Relaxed surfaces of BiLaTe5 (Cmcm)

Miller indices refer to the conventional cell with roughly a = 4.4 Å, b = 44.2 Å, c = 4.4 Å. A slab's termination, or an adsorbate's site, needn't be the most stable one. Unless it was free, the lattice is the bulk crystal's, which may come from another functional.

A (010) slab (2 Bi, 2 La and 10 Te atoms), relaxed in r2SCAN+D4 with the first 6 atoms held:
14
Lattice="4.4539 0 0 0 4.4167 0 0 0 34.5993" pbc="T T F"
Te 0 3.312 13.778
La 2.227 1.104 14.686
Te 0 1.104 17.302
Te 2.227 3.312 17.297
La 0 3.312 19.913
Te 2.227 1.104 20.821
Te 0 1.104 7.843
Te 2.227 3.312 7.858
Bi 0 3.312 10.423
Te 2.227 1.104 11.395
Te 0 3.312 23.204
Bi 2.227 1.104 24.177
Te 0 1.104 26.741
Te 2.227 3.312 26.756
